Hexagonal In3VNi2Se6 from first principles

In3VNi2Se6 was built from InVSe2 (P-6m2; itself a constructed crystal) by replacing 66.7% of the V by Ni in an ordered pattern.

We optimised the atoms and lattice with plane-wave r2SCAN, keeping the symmetry. For comparison we relaxed it with the hybrid HSE06, PBEsol and the machine-learned potential MACE-MPA-0.

Computing times, on virtual CPUs of a shared AMD EPYC server
Method | k-points | One run
r2SCAN | 6×6×3 | 69 s on 1 CPU
PBEsol | 6×6×3 | 37 s on 1 CPU
HSE06 | 6×6×3 | 55 s on 8 CPUs
MACE-MPA-0 | n/a | under 1 s on 1 CPU
PBEsol+DMFT (w2dynamics) | 6×6×4 | not given
One run is the wall time to compute the 12-atom cell from scratch, at fixed geometry with those k-points, plus any analysis of its bands, orbitals and charges, which differs between methods. DMFT's k-points and times are for primitive cells, which can have fewer atoms, and one run covers its bands and all the iterations of its loop.

The properties listed below are for a state with no moment on Ni. HSE06 tends to make a metal's bands too wide and its moments too large, so a GGA is often nearer to measurement. The density of states is a broadened average over interpolated bands, and can be 20% or more from the value at the Fermi level itself.

data_In3VNi2Se6
_symmetry_space_group_name_H-M 'P-62m'
_symmetry_Int_Tables_number 189
_cell_length_a 5.873
_cell_length_b 5.873
_cell_length_c 8.858
_cell_angle_alpha 90
_cell_angle_beta 90
_cell_angle_gamma 120
loop_
_atom_site_label
_atom_site_fract_x
_atom_site_fract_y
_atom_site_fract_z
Ni1 0.3333 0.6667 0.5
V1 0 0 0.5
Se1 0 0.6687 0.3343
In1 0 0.6657 0

At 0 K, r2SCAN finds it unstable, with imaginary vibration at the zone centre (down to 26i cm⁻¹).

Property | Method and value
Formation energy (eV/atom) | r2SCAN gives −0.266, HSE06 gives −0.224, PBEsol gives −0.240, MACE-MPA-0 gives −0.255
Volume per atom (Å³) | r2SCAN gives 22.05, HSE06 gives 22.09, PBEsol gives 21.16, MACE-MPA-0 gives 22.26
Bulk modulus (GPa) | MACE-MPA-0 gives 43
Density of states within 0.4 eV of E_F (states/eV per atom) | r2SCAN gives 0.71, HSE06 gives 0.52, PBEsol gives 0.72

It has no band gap in r2SCAN. It has none in HSE06 either. Dynamical mean-field theory (PBEsol+DMFT in w2dynamics; U = 8.5 eV and J = 0.93 eV on Ni d; U = 4.9 eV and J = 0.64 eV on V d; a static U of 3 eV on Se p) describes the paramagnet at 600 K. Such results depend on U and J, and some true Mott insulators stay metals. The paramagnet is a Fermi liquid. It has a mass enhancement of 1.3 and no large unscreened d moment.